Relaxed structures: Fd-3m LaPt2(110) on Pmc21 AlGaN2(100) [wurtzite (11-20)]

2 cells of LaPt2(110) on 3 of AlGaN2(100), with [1-10] along [010]; the film is strained by −1.5% and −2.2% in the plane and +2.3% along its normal. The learned potential PET-MAD placed the film on the substrate, for up to three pairs of terminations. DFT then relaxed up to 6 Å on each side of the interface, with the rest of the substrate held and the rest of the film rigid, and the same atoms of each slab alone.

The interface (36 Al, 36 Ga, 20 La, 72 N and 40 Pt atoms), relaxed in r2SCAN+rVV10:
204
Lattice="0 5.4351 0 -15.2632 0 0 0 0 46.08" pbc="T T F"
N -12.029 1.844 6.945
N -6.941 1.844 6.945
N -1.853 1.844 6.945
N -14.574 3.591 6.945
N -9.486 3.591 6.945
N -4.398 3.591 6.945
Al -10.269 1.993 7.156
Al -5.181 1.993 7.156
Al -0.094 1.993 7.156
Al -12.814 3.441 7.16
Al -7.726 3.441 7.16
Al -2.639 3.441 7.16
N -14.666 0.937 8.513
Ga -12.71 0.9 8.461
N -9.578 0.937 8.513
Ga -7.622 0.9 8.461
N -4.49 0.937 8.513
Ga -2.534 0.9 8.461
Ga -15.253 4.534 8.462
N -12.123 4.497 8.514
Ga -10.166 4.534 8.462
N -7.035 4.497 8.514
Ga -5.078 4.534 8.462
N -1.947 4.497 8.514
Al -15.261 1.819 10.103
N -12.069 1.841 10.079
Al -10.173 1.819 10.103
N -6.981 1.841 10.079
Al -5.085 1.819 10.103
N -1.893 1.841 10.079
N -14.613 3.593 10.079
Al -12.718 3.615 10.104
N -9.526 3.593 10.079
Al -7.63 3.615 10.104
N -4.438 3.593 10.079
Al -2.542 3.615 10.104
N -14.675 0.94 11.656
Ga -12.716 0.913 11.653
N -9.587 0.94 11.656
Ga -7.629 0.913 11.653
N -4.5 0.94 11.656
Ga -2.541 0.913 11.653
Ga -15.26 4.521 11.653
N -12.131 4.494 11.657
Ga -10.172 4.521 11.653
N -7.043 4.494 11.657
Ga -5.084 4.521 11.653
N -1.956 4.494 11.657
Al -10.176 1.816 13.222
Al -5.088 1.816 13.222
Al 0 1.816 13.222
N -12.064 1.854 13.222
N -6.976 1.854 13.222
N -1.889 1.854 13.222
N -14.608 3.581 13.222
Al -12.72 3.619 13.222
N -9.52 3.581 13.222
Al -7.632 3.619 13.222
N -4.433 3.581 13.222
Al -2.544 3.619 13.222
N -14.683 0.944 14.792
Ga -12.722 0.915 14.792
N -9.595 0.944 14.792
Ga -7.634 0.915 14.792
N -4.507 0.944 14.792
Ga -2.546 0.915 14.792
N -12.139 4.491 14.792
Ga -10.178 4.52 14.792
N -7.051 4.491 14.792
Ga -5.09 4.52 14.792
N -1.963 4.491 14.792
Ga -0.002 4.52 14.792
Al -10.176 1.816 16.363
Al -5.088 1.816 16.363
Al 0 1.816 16.363
N -12.064 1.854 16.363
N -6.976 1.854 16.363
N -1.889 1.854 16.363
N -14.608 3.581 16.363
Al -12.72 3.619 16.363
N -9.52 3.581 16.363
Al -7.632 3.619 16.363
N -4.433 3.581 16.363
Al -2.544 3.619 16.363
N -14.683 0.944 17.934
Ga -12.722 0.915 17.934
N -9.595 0.944 17.934
Ga -7.634 0.915 17.934
N -4.507 0.944 17.934
Ga -2.546 0.915 17.934
N -12.139 4.491 17.934
Ga -10.178 4.52 17.934
N -7.051 4.491 17.934
Ga -5.09 4.52 17.934
N -1.963 4.491 17.934
Ga -0.002 4.52 17.934
Al -10.181 1.823 19.488
Al -5.101 1.815 19.512
N -1.909 1.844 19.51
Al -0.018 1.814 19.5
N -12.072 1.855 19.496
N -6.99 1.854 19.516
N -14.622 3.582 19.517
Al -12.732 3.621 19.513
N -9.541 3.592 19.511
Al -7.65 3.622 19.5
N -4.441 3.581 19.496
Al -2.549 3.613 19.488
Ga -12.756 0.912 21.036
N -9.599 0.948 21.039
Ga -5.124 4.525 21.035
N -1.967 4.489 21.038
N -14.703 0.934 21.056
Ga -7.641 0.928 21.109
N -4.537 0.943 21.098
Ga -2.575 0.896 21.08
N -12.168 4.493 21.099
Ga -10.207 4.541 21.08
N -7.072 4.503 21.056
Ga -0.009 4.509 21.109
Al -10.192 1.834 22.576
N -1.918 1.845 22.643
Al -0.041 1.799 22.635
N -12.074 1.866 22.6
N -9.55 3.593 22.644
Al -7.672 3.639 22.635
N -4.442 3.571 22.599
Al -2.56 3.604 22.576
Al -5.115 1.821 22.704
N -7.005 1.887 22.701
N -14.637 3.551 22.702
Al -12.746 3.617 22.705
Ga -12.816 0.818 23.998
Ga -5.183 4.62 23.997
N -14.7 0.785 24.059
N -9.653 0.962 24.097
N -2.022 4.477 24.097
N -7.067 4.653 24.059
Ga -2.477 0.903 24.257
Ga -7.731 1.022 24.335
N -4.452 0.96 24.262
Ga -0.101 4.417 24.336
N -12.083 4.479 24.264
Ga -10.107 4.536 24.259
Pt -14.075 1.798 25.913
Pt -6.44 3.641 25.911
La -10.62 1.796 26.048
La -2.989 3.647 26.052
Pt -1.394 1.362 26.515
Pt -9.021 4.08 26.519
La -5.128 0.871 26.618
La -12.759 4.572 26.62
Pt -7.995 1.297 26.926
Pt -0.364 4.148 26.927
Pt -10.149 0.071 28.43
Pt -13.992 2.521 28.417
Pt -6.361 2.925 28.418
Pt -2.517 5.376 28.431
La -1.722 2.673 29.497
La -9.355 2.775 29.496
La -7.229 0.045 29.624
La -14.86 5.403 29.623
Pt -12.088 1.342 29.826
Pt -4.476 1.395 29.762
Pt -12.108 4.053 29.763
Pt -4.457 4.106 29.826
Pt -10.178 0.002 31.154
Pt -2.547 0.01 31.153
Pt -14.04 2.715 31.159
Pt -6.409 2.733 31.159
La -13.083 0.009 32.529
La -5.451 0.009 32.529
Pt -8.294 1.367 32.527
Pt -0.663 1.367 32.527
La -11.133 2.724 32.53
La -3.501 2.724 32.53
Pt -8.29 4.085 32.526
Pt -0.658 4.085 32.526
Pt -10.198 0.004 33.939
Pt -2.567 0.004 33.939
Pt -14.016 2.724 33.937
Pt -6.385 2.724 33.937
La -14.948 0.005 35.32
La -7.317 0.005 35.32
Pt -12.109 1.358 35.367
Pt -4.477 1.358 35.367
La -9.411 2.724 35.374
La -1.779 2.724 35.374
Pt -12.104 4.088 35.372
Pt -4.472 4.088 35.372
Pt -14.043 2.721 36.646
Pt -6.412 2.721 36.646
Pt -10.601 0.012 37.191
Pt -2.969 0.012 37.191
Pt -8.38 1.352 37.903
Pt -0.748 1.352 37.903
Pt -8.377 4.105 37.9
Pt -0.746 4.105 37.9
La -13.323 0.016 38.508
La -5.691 0.016 38.508
La -10.918 2.73 38.593
La -3.286 2.73 38.593
Pt -13.758 2.734 39.264
Pt -6.127 2.734 39.264

The strained slab of Fd-3m LaPt2(110) alone (20 La and 40 Pt atoms), relaxed in r2SCAN+rVV10:
60
Lattice="0 5.4351 0 -15.2632 0 0 0 0 26.88" pbc="T T F"
Pt -13.994 2.77 6.725
Pt -6.361 2.771 6.727
La -11.22 2.77 7.395
La -3.587 2.771 7.395
La -13.608 0.053 7.593
La -5.976 0.054 7.598
Pt -8.672 1.401 8.055
Pt -1.039 1.401 8.054
Pt -8.667 4.138 8.056
Pt -1.036 4.138 8.055
Pt -10.864 0.049 8.833
Pt -3.23 0.05 8.835
Pt -14.388 2.766 9.362
Pt -6.756 2.766 9.363
Pt -12.435 1.4 10.589
Pt -4.805 1.399 10.59
La -9.7 2.765 10.602
La -2.068 2.765 10.602
Pt -12.432 4.129 10.589
Pt -4.8 4.128 10.589
La -15.261 0.048 10.658
La -7.63 0.047 10.659
Pt -10.483 0.048 11.962
Pt -2.852 0.048 11.962
Pt -14.28 2.766 12.08
Pt -6.648 2.766 12.08
La -13.388 0.051 13.418
La -5.757 0.051 13.418
Pt -8.6 1.409 13.417
Pt -0.968 1.409 13.417
La -11.438 2.765 13.42
La -3.806 2.765 13.42
Pt -8.595 4.127 13.416
Pt -0.964 4.127 13.416
Pt -10.503 0.046 14.829
Pt -2.872 0.046 14.829
Pt -14.322 2.766 14.826
Pt -6.69 2.766 14.826
La -15.254 0.047 16.21
La -7.622 0.047 16.21
Pt -12.414 1.399 16.257
Pt -4.783 1.399 16.257
La -9.716 2.765 16.264
La -2.084 2.765 16.264
Pt -12.409 4.13 16.262
Pt -4.778 4.13 16.262
Pt -14.349 2.762 17.536
Pt -6.717 2.762 17.536
Pt -10.906 0.053 18.081
Pt -3.275 0.053 18.081
Pt -8.685 1.393 18.793
Pt -1.053 1.393 18.793
Pt -8.683 4.146 18.79
Pt -1.051 4.146 18.79
La -13.628 0.058 19.398
La -5.997 0.058 19.398
La -11.223 2.772 19.483
La -3.591 2.772 19.483
Pt -14.064 2.776 20.154
Pt -6.432 2.776 20.154

The interface (36 Al, 36 Ga, 20 La, 72 N and 40 Pt atoms), relaxed in r2SCAN+rVV10:
204
Lattice="0 5.4351 0 -15.2632 0 0 0 0 46.08" pbc="T T F"
N -14.648 0.947 6.89
N -9.56 0.947 6.89
N -4.472 0.947 6.89
N -12.105 4.485 6.89
N -7.017 4.485 6.89
N -1.93 4.485 6.89
Ga -12.839 0.736 7.07
Ga -7.752 0.736 7.07
Ga -2.664 0.736 7.07
Ga -10.296 4.695 7.07
Ga -5.208 4.695 7.07
Ga -0.12 4.695 7.07
Al -15.259 1.836 8.398
N -12.06 1.845 8.423
Al -10.171 1.836 8.398
N -6.972 1.845 8.423
Al -5.084 1.836 8.398
N -1.884 1.845 8.423
N -14.607 3.588 8.424
Al -12.718 3.597 8.397
N -9.519 3.588 8.424
Al -7.631 3.597 8.397
N -4.431 3.588 8.424
Al -2.543 3.597 8.397
Ga -12.723 0.906 10.023
Ga -7.635 0.906 10.023
Ga -2.547 0.906 10.023
N -14.685 0.953 10
N -9.597 0.953 10
N -4.509 0.953 10
N -12.142 4.481 9.999
Ga -10.18 4.528 10.024
N -7.054 4.481 9.999
Ga -5.092 4.528 10.024
N -1.966 4.481 9.999
Ga -0.004 4.528 10.024
N -12.069 1.85 11.573
Al -10.177 1.818 11.574
N -6.981 1.85 11.573
Al -5.09 1.818 11.574
N -1.894 1.85 11.573
Al -0.002 1.818 11.574
N -14.614 3.585 11.573
Al -12.722 3.617 11.574
N -9.526 3.585 11.573
Al -7.634 3.617 11.574
N -4.438 3.585 11.573
Al -2.546 3.617 11.574
N -14.683 0.944 13.142
Ga -12.722 0.915 13.142
N -9.595 0.944 13.142
Ga -7.634 0.915 13.142
N -4.507 0.944 13.142
Ga -2.546 0.915 13.142
N -12.139 4.491 13.142
Ga -10.178 4.52 13.142
N -7.051 4.491 13.142
Ga -5.09 4.52 13.142
N -1.963 4.491 13.142
Ga -0.002 4.52 13.142
Al -10.176 1.816 14.713
Al -5.088 1.816 14.713
Al 0 1.816 14.713
N -12.064 1.854 14.713
N -6.976 1.854 14.713
N -1.889 1.854 14.713
N -14.608 3.581 14.713
Al -12.72 3.619 14.713
N -9.52 3.581 14.713
Al -7.632 3.619 14.713
N -4.433 3.581 14.713
Al -2.544 3.619 14.713
N -14.683 0.944 16.284
Ga -12.722 0.915 16.284
N -9.595 0.944 16.284
Ga -7.634 0.915 16.284
N -4.507 0.944 16.284
Ga -2.546 0.915 16.284
N -12.139 4.491 16.284
Ga -10.178 4.52 16.284
N -7.051 4.491 16.284
Ga -5.09 4.52 16.284
N -1.963 4.491 16.284
Ga -0.002 4.52 16.284
Al -10.176 1.816 17.855
Al -5.088 1.816 17.855
Al 0 1.816 17.855
N -12.064 1.854 17.855
N -6.976 1.854 17.855
N -1.889 1.854 17.855
N -14.608 3.581 17.855
Al -12.72 3.619 17.855
N -9.52 3.581 17.855
Al -7.632 3.619 17.855
N -4.433 3.581 17.855
Al -2.544 3.619 17.855
N -14.686 0.948 19.425
Ga -12.727 0.919 19.423
N -9.588 0.935 19.412
Ga -7.63 0.908 19.411
N -4.506 0.938 19.435
Ga -2.55 0.918 19.432
Ga -15.262 4.528 19.411
N -12.138 4.497 19.435
Ga -10.181 4.517 19.432
N -7.054 4.487 19.425
Ga -5.096 4.516 19.423
N -1.957 4.5 19.412
Al -10.188 1.814 20.958
N -6.974 1.84 20.974
Al -5.081 1.807 21.021
Al -0.01 1.835 20.987
N -12.072 1.856 20.986
N -1.906 1.853 21.02
N -14.605 3.595 20.974
Al -12.713 3.628 21.021
N -9.537 3.582 21.019
Al -7.641 3.6 20.987
N -4.44 3.579 20.986
Al -2.556 3.622 20.958
N -9.583 0.919 22.515
Ga -7.634 0.884 22.515
N -14.678 0.956 22.546
N -7.046 4.48 22.546
N -1.951 4.516 22.515
Ga -0.002 4.551 22.515
Ga -12.733 0.923 22.571
N -4.511 0.919 22.621
Ga -2.554 0.915 22.63
N -12.142 4.516 22.621
Ga -10.186 4.52 22.63
Ga -5.101 4.512 22.571
Al -10.244 1.915 23.922
Al -2.612 3.521 23.922
N -12.063 1.966 24.023
N -4.431 3.469 24.024
N -7.022 1.792 24.066
Al -15.193 1.868 24.103
N -14.654 3.644 24.066
Al -7.561 3.568 24.103
Al -5.165 1.768 24.215
N -1.811 1.855 24.19
N -9.442 3.581 24.19
Al -12.797 3.668 24.215
Pt -11.393 0.993 25.903
Pt -3.761 4.444 25.903
La -7.901 0.974 26.09
La -0.269 4.463 26.089
Pt -14.043 1.391 26.317
Pt -6.411 4.046 26.317
La -2.363 1.823 26.572
La -9.995 3.614 26.572
Pt -5.187 1.369 26.836
Pt -12.818 4.068 26.835
Pt -11.077 0.206 28.367
Pt -7.231 2.667 28.391
Pt -14.863 2.771 28.391
Pt -3.445 5.231 28.367
La -14.059 0.055 29.424
La -6.428 5.383 29.424
La -4.319 2.68 29.576
La -11.951 2.757 29.577
Pt -1.554 1.337 29.726
Pt -9.186 4.101 29.725
Pt -9.165 1.379 29.794
Pt -1.533 4.059 29.794
Pt -11.114 0.002 31.107
Pt -3.482 0 31.107
Pt -14.869 2.71 31.098
Pt -7.237 2.728 31.097
La -8.2 0.001 32.481
La -0.568 0.001 32.481
Pt -12.989 1.363 32.477
Pt -5.357 1.363 32.477
La -10.15 2.721 32.48
La -2.518 2.721 32.48
Pt -12.993 4.08 32.478
Pt -5.362 4.08 32.478
Pt -11.084 0.002 33.888
Pt -3.452 0.002 33.888
Pt -14.897 2.717 33.891
Pt -7.265 2.717 33.891
La -14.11 0.001 35.326
La -6.478 0.001 35.326
Pt -9.171 1.365 35.324
Pt -1.54 1.365 35.324
La -12.016 2.718 35.271
La -4.384 2.718 35.271
Pt -9.176 4.07 35.319
Pt -1.545 4.07 35.319
Pt -11.111 5.433 36.598
Pt -3.479 5.433 36.598
Pt -7.668 2.724 37.142
Pt -0.037 2.724 37.142
Pt -13.076 1.382 37.852
Pt -5.445 1.382 37.852
Pt -13.078 4.064 37.854
Pt -5.447 4.064 37.854
La -7.985 0.007 38.544
La -0.353 0.007 38.544
La -10.39 2.728 38.46
La -2.759 2.728 38.46
Pt -10.826 0.011 39.215
Pt -3.194 0.011 39.215

The interface (36 Al, 36 Ga, 20 La, 72 N and 40 Pt atoms), relaxed in r2SCAN+rVV10:
204
Lattice="0 5.4351 0 -15.2632 0 0 0 0 46.08" pbc="T T F"
N -12.029 1.844 7.112
N -6.941 1.844 7.112
N -1.853 1.844 7.112
N -14.574 3.591 7.112
N -9.486 3.591 7.112
N -4.398 3.591 7.112
Al -10.269 1.993 7.323
Al -5.181 1.993 7.323
Al -0.094 1.993 7.323
Al -12.814 3.441 7.327
Al -7.726 3.441 7.327
Al -2.639 3.441 7.327
Ga -12.71 0.9 8.628
Ga -7.622 0.9 8.628
Ga -2.534 0.9 8.628
Ga -15.253 4.534 8.629
Ga -10.166 4.534 8.629
Ga -5.078 4.534 8.629
N -14.666 0.937 8.68
N -9.578 0.937 8.68
N -4.49 0.937 8.68
N -12.123 4.497 8.682
N -7.035 4.497 8.682
N -1.947 4.497 8.682
N -12.069 1.841 10.246
N -6.981 1.841 10.246
N -1.893 1.841 10.246
N -14.613 3.593 10.246
N -9.526 3.593 10.246
N -4.438 3.593 10.246
Al -15.261 1.819 10.27
Al -10.173 1.819 10.27
Al -5.085 1.819 10.27
Al -12.718 3.615 10.271
Al -7.63 3.615 10.271
Al -2.542 3.615 10.271
N -14.675 0.94 11.823
Ga -12.716 0.913 11.82
N -9.587 0.94 11.823
Ga -7.629 0.913 11.82
N -4.5 0.94 11.823
Ga -2.541 0.913 11.82
Ga -15.26 4.521 11.82
N -12.131 4.494 11.824
Ga -10.172 4.521 11.82
N -7.043 4.494 11.824
Ga -5.084 4.521 11.82
N -1.956 4.494 11.824
Al -10.176 1.816 13.389
Al -5.088 1.816 13.389
Al 0 1.816 13.389
N -12.064 1.854 13.389
N -6.976 1.854 13.389
N -1.889 1.854 13.389
N -14.608 3.581 13.389
Al -12.72 3.619 13.389
N -9.52 3.581 13.389
Al -7.632 3.619 13.389
N -4.433 3.581 13.389
Al -2.544 3.619 13.389
N -14.683 0.944 14.959
Ga -12.722 0.915 14.959
N -9.595 0.944 14.959
Ga -7.634 0.915 14.959
N -4.507 0.944 14.959
Ga -2.546 0.915 14.959
N -12.139 4.491 14.959
Ga -10.178 4.52 14.959
N -7.051 4.491 14.959
Ga -5.09 4.52 14.959
N -1.963 4.491 14.959
Ga -0.002 4.52 14.959
Al -10.176 1.816 16.53
Al -5.088 1.816 16.53
Al 0 1.816 16.53
N -12.064 1.854 16.53
N -6.976 1.854 16.53
N -1.889 1.854 16.53
N -14.608 3.581 16.53
Al -12.72 3.619 16.53
N -9.52 3.581 16.53
Al -7.632 3.619 16.53
N -4.433 3.581 16.53
Al -2.544 3.619 16.53
N -14.683 0.944 18.101
Ga -12.722 0.915 18.101
N -9.595 0.944 18.101
Ga -7.634 0.915 18.101
N -4.507 0.944 18.101
Ga -2.546 0.915 18.101
N -12.139 4.491 18.101
Ga -10.178 4.52 18.101
N -7.051 4.491 18.101
Ga -5.09 4.52 18.101
N -1.963 4.491 18.101
Ga -0.002 4.52 18.101
Al -10.176 1.84 19.657
Al -5.08 1.805 19.693
N -1.903 1.825 19.686
Al -0.01 1.805 19.666
N -12.066 1.865 19.651
N -6.97 1.854 19.674
N -14.621 3.573 19.67
Al -12.727 3.625 19.67
N -9.516 3.602 19.657
Al -7.627 3.623 19.673
N -4.433 3.578 19.68
Al -2.544 3.6 19.681
N -14.7 0.921 21.211
Ga -12.737 0.937 21.218
Ga -7.625 0.916 21.236
Ga -2.556 0.853 21.241
N -9.574 0.984 21.217
Ga -15.258 4.498 21.249
N -12.148 4.526 21.217
N -7.038 4.499 21.238
Ga -10.195 4.579 21.193
N -4.508 0.916 21.277
N -1.962 4.428 21.283
Ga -5.087 4.49 21.274
N -12.031 1.909 22.728
N -9.522 3.66 22.734
Al -0.008 1.76 22.817
Al -10.166 1.909 22.764
N -6.95 1.885 22.821
N -14.568 3.506 22.803
Al -7.656 3.636 22.806
Al -12.671 3.659 22.832
N -1.917 1.748 22.851
Al -5.074 1.764 22.898
N -4.443 3.543 22.85
Al -2.564 3.516 22.854
N -14.611 0.83 24.228
Ga -2.629 0.678 24.308
Ga -7.64 0.902 24.292
Ga -12.704 0.989 24.274
N -9.538 1.132 24.328
Ga -15.197 4.516 24.279
N -12.048 4.59 24.337
Ga -10.129 4.648 24.281
N -1.876 4.269 24.427
N -7.15 4.528 24.358
N -4.54 0.811 24.487
Ga -5.215 4.336 24.495
Pt -5.127 2.449 26.156
Pt -8.634 4.497 26.205
Pt -1.324 5.422 26.294
Pt -12.746 2.007 26.459
La -9.734 1.896 26.609
La -2.148 2.742 26.729
La -12.032 4.687 26.79
La -4.21 5.275 27.38
Pt -7.022 0.936 27.543
Pt -14.685 3.753 27.563
Pt -6.794 3.696 27.822
Pt -14.845 1.095 27.852
Pt -9.038 4.895 28.865
Pt -5.039 2.156 28.989
Pt -1.423 4.964 28.988
Pt -12.829 2.336 29.094
La -8.202 2.216 30.111
La -13.627 5.011 30.223
Pt -10.869 0.912 30.323
La -0.524 2.279 30.286
Pt -10.89 3.639 30.395
Pt -3.252 3.577 30.388
La -6.088 4.937 30.385
Pt -3.265 0.844 30.452
Pt -12.776 2.241 31.757
Pt -5.144 2.241 31.757
Pt -8.962 4.961 31.755
Pt -1.331 4.961 31.755
Pt -14.688 0.886 33.166
Pt -7.056 0.886 33.166
La -9.895 2.243 33.169
La -2.263 2.243 33.169
Pt -14.683 3.604 33.164
Pt -7.052 3.604 33.164
La -11.845 4.963 33.167
La -4.213 4.963 33.167
Pt -12.756 2.243 34.565
Pt -5.124 2.243 34.565
Pt -8.983 4.959 34.565
Pt -1.351 4.959 34.565
La -8.101 2.242 35.913
La -0.469 2.242 35.913
La -13.649 4.959 35.916
La -6.017 4.959 35.916
Pt -10.875 0.881 36.029
Pt -3.243 0.881 36.029
Pt -10.866 3.599 36.029
Pt -3.234 3.599 36.029
Pt -12.477 2.244 37.73
Pt -4.845 2.244 37.73
Pt -9.293 4.964 37.761
Pt -1.661 4.964 37.761
Pt -14.694 0.886 38.403
Pt -7.062 0.886 38.403
Pt -14.695 3.603 38.402
Pt -7.064 3.603 38.402
La -9.713 2.248 38.972
La -2.081 2.248 38.972
La -12.064 4.962 38.981
La -4.433 4.962 38.981

The strained slab of Fd-3m LaPt2(110) alone (20 La and 40 Pt atoms), relaxed in r2SCAN+rVV10:
60
Lattice="0 5.4351 0 -15.2632 0 0 0 0 26.88" pbc="T T F"
La -9.34 2.212 6.853
La -1.708 2.212 6.853
Pt -8.943 4.929 7.316
Pt -1.312 4.929 7.316
Pt -12.232 2.212 7.497
Pt -4.601 2.212 7.497
La -11.66 4.929 8.406
La -4.029 4.928 8.405
Pt -14.594 0.855 8.627
Pt -6.962 0.854 8.627
Pt -14.594 3.566 8.627
Pt -6.963 3.565 8.626
Pt -8.926 4.927 10.008
Pt -1.295 4.927 10.008
Pt -12.796 2.21 10.091
Pt -5.164 2.211 10.091
La -8.219 2.21 11.067
La -0.588 2.21 11.067
Pt -10.896 0.838 11.418
Pt -3.264 0.838 11.418
Pt -10.895 3.581 11.419
Pt -3.264 3.581 11.419
La -13.72 4.927 11.352
La -6.088 4.927 11.352
Pt -12.781 2.208 12.778
Pt -5.149 2.208 12.778
Pt -8.967 4.928 12.776
Pt -1.336 4.928 12.776
Pt -14.693 0.853 14.187
Pt -7.061 0.853 14.187
La -9.9 2.209 14.19
La -2.268 2.209 14.19
Pt -14.688 3.571 14.186
Pt -7.057 3.571 14.186
La -11.85 4.93 14.188
La -4.218 4.93 14.188
Pt -12.761 2.209 15.587
Pt -5.129 2.209 15.587
Pt -8.988 4.926 15.586
Pt -1.357 4.926 15.586
La -8.106 2.209 16.934
La -0.474 2.209 16.934
La -13.654 4.926 16.937
La -6.022 4.926 16.937
Pt -10.88 0.848 17.05
Pt -3.248 0.848 17.05
Pt -10.871 3.565 17.05
Pt -3.239 3.565 17.05
Pt -12.482 2.211 18.751
Pt -4.85 2.211 18.751
Pt -9.298 4.931 18.783
Pt -1.666 4.931 18.783
Pt -14.699 0.853 19.424
Pt -7.067 0.853 19.424
Pt -14.7 3.57 19.423
Pt -7.069 3.57 19.423
La -9.718 2.215 19.993
La -2.086 2.215 19.993
La -12.069 4.929 20.003
La -4.438 4.929 20.003
